Relaxed structures: P63/mmc MgMoN2(0001) on I-42d CuInSe2(103)

8 cells of MgMoN2(0001) on 1 of CuInSe2(103), with [11-20] along [010]; the film is strained by +3.7% and −0.5% in the plane and −0.4% along its normal. The learned potential PET-MAD placed the film on the substrate, for up to three pairs of terminations. DFT then relaxed up to 6 Å on each side of the interface, with the rest of the substrate held and the rest of the film rigid, and the same atoms of each slab alone.

The interface (14 Cu, 14 In, 40 Mg, 40 Mo, 80 N and 28 Se atoms), relaxed in r2SCAN+rVV10:
216
Lattice="5.7861 0 0 -2.893 10.4423 0 0 0 64" pbc="T T F"
Se 4.511 4.413 7.562
Se 4.524 0.731 8.358
Cu 2.993 5.796 8.427
Cu 3.323 2.751 8.773
In 0.45 9.316 9.502
Se 1.503 6.925 9.679
In -0.106 4.821 9.8
Se 1.427 2.701 10.205
Cu 5.545 0.83 10.511
Se -1.619 9.345 11.071
Cu 2.996 7.281 11.562
Se -1.421 5.368 12.014
In 2.863 3.25 12.299
Se 4.518 1.246 12.685
In 0 9.687 13.12
Se 1.446 7.532 13.425
Cu 0 5.668 13.925
Se 1.272 3.658 14.327
Cu 0 1.649 14.729
Se -1.446 10.227 15.228
In 2.893 8.072 15.533
Se -1.272 6.063 15.936
In 2.893 4.053 16.338
Se 4.34 1.898 16.643
Cu 2.893 0.034 17.142
Se 1.272 8.467 17.544
Cu 0 6.458 17.947
Se 1.446 4.593 18.446
In 0 2.439 18.751
Se 1.621 0.429 19.153
In 2.893 8.862 19.555
Se -1.446 6.707 19.86
Cu 2.893 4.843 20.36
Se 4.165 2.834 20.762
Cu 2.893 0.824 21.164
Se 1.446 9.402 21.663
In 0 7.248 21.968
Se 1.621 5.238 22.37
In 0 3.229 22.773
Se 1.446 1.074 23.078
Cu 2.893 9.652 23.577
Se -1.621 7.643 23.979
Cu 2.984 5.594 24.347
Se 4.328 3.692 24.89
In 2.812 1.586 25.328
Se 1.624 10.019 25.512
In -0.048 8.047 26.011
Se 1.341 5.842 26.077
Cu 0.038 3.926 26.782
Cu -2.603 10.39 27.399
Se 1.379 2.067 27.486
Se -1.533 8.331 28.164
In 2.163 6.562 28.427
Se 4.325 4.423 28.688
Se 4.14 0.007 28.86
In 3.216 2.224 29.768
Mg 0.099 8.756 30.477
Mg 0.156 5.321 30.626
Mg 0.108 0.095 30.683
Mg 3.063 5.424 30.773
N 0.137 1.814 31.883
N 3.034 1.9 31.892
N 1.594 4.506 31.859
N 4.497 4.524 31.928
N 0.137 7.088 31.886
N -1.294 9.678 31.857
N 1.579 9.653 31.937
N 3.047 7.071 31.97
Mo 1.591 0.993 33.099
Mo 4.478 0.985 33.111
Mo 0.144 3.575 33.089
Mo 3.041 3.615 33.114
Mo 3.034 8.789 33.126
Mo -1.299 6.227 33.183
Mo 1.591 6.232 33.16
Mo 0.146 8.825 33.159
N 0.144 1.852 34.392
N 3.032 1.867 34.385
N 4.492 4.449 34.422
N 1.584 4.453 34.397
N 0.146 7.091 34.439
N -1.308 9.694 34.402
N 1.592 9.687 34.431
N 3.036 7.079 34.455
Mg 0.143 0.119 35.715
Mg 3.035 0.123 35.718
Mg 1.587 2.727 35.711
Mg 4.484 2.726 35.714
Mg 0.145 5.331 35.726
Mg 3.036 5.329 35.731
Mg -1.304 7.957 35.739
Mg 1.591 7.956 35.741
N 1.59 0.984 37.079
N 4.483 0.984 37.079
N 0.143 3.594 37.079
N 3.036 3.594 37.079
N -1.303 6.205 37.079
N 1.59 6.205 37.079
N 0.143 8.815 37.079
N 3.036 8.815 37.079
Mo 0.141 1.847 38.365
Mo 3.034 1.847 38.365
Mo 1.588 4.458 38.365
Mo 4.481 4.458 38.365
Mo 0.141 7.069 38.365
Mo 3.034 7.069 38.365
Mo -1.305 9.679 38.365
Mo 1.588 9.679 38.365
N 1.59 0.987 39.651
N 4.483 0.987 39.651
N 0.144 3.597 39.651
N 3.037 3.597 39.651
N -1.303 6.208 39.651
N 1.59 6.208 39.651
N 0.144 8.818 39.651
N 3.037 8.818 39.651
Mg 0.144 0.115 40.978
Mg 3.037 0.115 40.978
Mg 1.591 2.726 40.978
Mg 4.484 2.726 40.978
Mg 0.144 5.336 40.978
Mg 3.037 5.336 40.978
Mg -1.302 7.947 40.978
Mg 1.591 7.947 40.978
N 0.145 1.854 42.308
N 3.038 1.854 42.308
N 1.592 4.464 42.308
N 4.485 4.464 42.308
N 0.145 7.075 42.308
N 3.038 7.075 42.308
N -1.301 9.685 42.308
N 1.592 9.685 42.308
Mo 1.594 0.989 43.593
Mo 4.487 0.989 43.593
Mo 0.147 3.599 43.593
Mo 3.04 3.599 43.593
Mo -1.299 6.21 43.593
Mo 1.594 6.21 43.593
Mo 0.147 8.821 43.593
Mo 3.04 8.821 43.593
N 0.145 1.851 44.879
N 3.038 1.851 44.879
N 1.592 4.461 44.879
N 4.485 4.461 44.879
N 0.145 7.072 44.879
N 3.038 7.072 44.879
N -1.301 9.683 44.879
N 1.592 9.683 44.879
Mg 0.144 0.111 46.209
Mg 3.037 0.111 46.209
Mg 1.591 2.722 46.209
Mg 4.484 2.722 46.209
Mg 0.144 5.332 46.209
Mg 3.037 5.332 46.209
Mg -1.302 7.943 46.209
Mg 1.591 7.943 46.209
N 1.59 0.984 47.536
N 4.483 0.984 47.536
N 0.143 3.594 47.536
N 3.036 3.594 47.536
N -1.303 6.205 47.536
N 1.59 6.205 47.536
N 0.143 8.815 47.536
N 3.036 8.815 47.536
Mo 0.141 1.847 48.822
Mo 3.034 1.847 48.822
Mo 1.588 4.458 48.822
Mo 4.481 4.458 48.822
Mo 0.141 7.069 48.822
Mo 3.034 7.069 48.822
Mo -1.305 9.679 48.822
Mo 1.588 9.679 48.822
N 1.59 0.987 50.109
N 4.483 0.987 50.109
N 0.144 3.597 50.109
N 3.037 3.597 50.109
N -1.303 6.208 50.109
N 1.59 6.208 50.109
N 0.144 8.818 50.109
N 3.037 8.818 50.109
Mg 0.145 0.122 51.441
Mg 3.038 0.122 51.441
Mg 1.592 2.719 51.446
Mg 4.485 2.719 51.446
Mg 0.145 5.343 51.441
Mg 3.038 5.343 51.441
Mg -1.301 7.94 51.446
Mg 1.592 7.94 51.446
N 1.592 4.482 52.73
N 4.485 4.482 52.73
N -1.301 9.703 52.73
N 1.592 9.703 52.73
N 0.147 1.835 52.778
N 3.04 1.835 52.778
N 0.147 7.056 52.778
N 3.04 7.056 52.778
Mo 0.149 3.618 53.999
Mo 3.042 3.618 53.999
Mo 0.149 8.839 53.999
Mo 3.042 8.839 53.999
Mo 1.594 0.971 54.084
Mo 4.487 0.971 54.084
Mo -1.299 6.192 54.084
Mo 1.594 6.192 54.084
N 1.593 4.448 55.235
N 4.486 4.448 55.235
N -1.3 9.67 55.235
N 1.593 9.67 55.235
N 0.147 1.881 55.31
N 3.04 1.881 55.31
N 0.147 7.103 55.31
N 3.04 7.103 55.31
Mg 1.595 2.789 56.458
Mg 4.487 2.789 56.458
Mg -1.298 8.011 56.458
Mg 1.594 8.011 56.458

The strained slab of P63/mmc MgMoN2(0001) alone (40 Mg, 40 Mo and 80 N atoms), relaxed in r2SCAN+rVV10:
160
Lattice="5.7861 0 0 -2.893 10.4423 0 0 0 40.32" pbc="T T F"
Mg 0.139 8.72 7.245
Mg 0.139 0.175 7.447
Mg 0.139 5.389 7.386
Mg 3.032 5.415 7.4
N 1.588 4.518 8.513
N 4.476 4.518 8.513
N -1.292 9.673 8.518
N 1.571 9.673 8.518
N 0.139 1.834 8.568
N 3.032 1.85 8.633
N 0.139 7.092 8.588
N 3.032 7.059 8.606
Mo 0.139 3.581 9.728
Mo 3.032 3.574 9.74
Mo 1.607 1.003 9.788
Mo 4.457 1.003 9.788
Mo -1.308 6.23 9.833
Mo 1.586 6.23 9.832
Mo 0.139 8.825 9.831
Mo 3.032 8.78 9.767
N 1.582 4.447 11.048
N 4.482 4.447 11.049
N 0.139 1.87 11.061
N 3.032 1.868 11.095
N 0.139 7.087 11.118
N 3.032 7.077 11.108
N -1.313 9.684 11.071
N 1.592 9.684 11.071
Mg 0.139 0.121 12.38
Mg 3.032 0.121 12.397
Mg 1.582 2.731 12.385
Mg 4.482 2.731 12.385
Mg 0.139 5.327 12.391
Mg 3.032 5.321 12.392
Mg -1.31 7.954 12.411
Mg 1.588 7.954 12.411
N 1.585 0.985 13.741
N 4.479 0.985 13.741
N 0.139 3.595 13.741
N 3.032 3.595 13.741
N -1.308 6.206 13.741
N 1.585 6.206 13.741
N 0.139 8.816 13.741
N 3.032 8.816 13.741
Mo 0.137 1.848 15.027
Mo 3.03 1.848 15.027
Mo 1.583 4.459 15.027
Mo 4.476 4.459 15.027
Mo 0.137 7.07 15.027
Mo 3.03 7.07 15.027
Mo -1.31 9.68 15.027
Mo 1.583 9.68 15.027
N 1.586 0.988 16.314
N 4.479 0.988 16.314
N 0.139 3.598 16.314
N 3.032 3.598 16.314
N -1.307 6.209 16.314
N 1.586 6.209 16.314
N 0.139 8.819 16.314
N 3.032 8.819 16.314
Mg 0.14 0.116 17.641
Mg 3.033 0.116 17.641
Mg 1.586 2.727 17.641
Mg 4.479 2.727 17.641
Mg 0.14 5.337 17.641
Mg 3.033 5.337 17.641
Mg -1.307 7.948 17.641
Mg 1.586 7.948 17.641
N 0.141 1.855 18.971
N 3.034 1.855 18.971
N 1.588 4.465 18.971
N 4.481 4.465 18.971
N 0.141 7.076 18.971
N 3.034 7.076 18.971
N -1.305 9.687 18.971
N 1.588 9.687 18.971
Mo 1.59 0.99 20.256
Mo 4.483 0.99 20.256
Mo 0.143 3.601 20.256
Mo 3.036 3.601 20.256
Mo -1.303 6.211 20.256
Mo 1.59 6.211 20.256
Mo 0.143 8.822 20.256
Mo 3.036 8.822 20.256
N 0.141 1.852 21.542
N 3.034 1.852 21.542
N 1.587 4.462 21.542
N 4.481 4.462 21.542
N 0.141 7.073 21.542
N 3.034 7.073 21.542
N -1.306 9.684 21.542
N 1.587 9.684 21.542
Mg 0.14 0.112 22.872
Mg 3.033 0.112 22.872
Mg 1.587 2.723 22.872
Mg 4.48 2.723 22.872
Mg 0.14 5.334 22.872
Mg 3.033 5.334 22.872
Mg -1.306 7.944 22.872
Mg 1.587 7.944 22.872
N 1.585 0.985 24.198
N 4.479 0.985 24.198
N 0.139 3.595 24.198
N 3.032 3.595 24.198
N -1.308 6.206 24.198
N 1.585 6.206 24.198
N 0.139 8.816 24.198
N 3.032 8.816 24.198
Mo 0.137 1.848 25.485
Mo 3.03 1.848 25.485
Mo 1.583 4.459 25.485
Mo 4.476 4.459 25.485
Mo 0.137 7.07 25.485
Mo 3.03 7.07 25.485
Mo -1.31 9.68 25.485
Mo 1.583 9.68 25.485
N 1.586 0.988 26.771
N 4.479 0.988 26.771
N 0.139 3.598 26.771
N 3.032 3.598 26.771
N -1.307 6.209 26.771
N 1.586 6.209 26.771
N 0.139 8.819 26.771
N 3.032 8.819 26.771
Mg 0.141 0.123 28.103
Mg 3.034 0.123 28.103
Mg 1.588 2.72 28.108
Mg 4.481 2.72 28.108
Mg 0.141 5.344 28.103
Mg 3.034 5.344 28.103
Mg -1.305 7.941 28.108
Mg 1.588 7.941 28.108
N 0.143 1.836 29.441
N 3.036 1.836 29.441
N 1.588 4.483 29.392
N 4.481 4.483 29.392
N 0.143 7.057 29.441
N 3.036 7.057 29.441
N -1.305 9.704 29.392
N 1.588 9.704 29.392
Mo 1.59 0.972 30.747
Mo 4.483 0.972 30.747
Mo 0.144 3.619 30.661
Mo 3.037 3.619 30.661
Mo -1.303 6.193 30.747
Mo 1.59 6.193 30.747
Mo 0.144 8.84 30.661
Mo 3.038 8.84 30.661
N 1.588 4.449 31.897
N 4.481 4.449 31.897
N -1.304 9.671 31.897
N 1.589 9.671 31.897
N 0.142 1.882 31.972
N 3.035 1.882 31.972
N 0.142 7.104 31.972
N 3.035 7.104 31.972
Mg 1.59 2.791 33.12
Mg 4.483 2.791 33.12
Mg -1.303 8.012 33.12
Mg 1.59 8.012 33.12
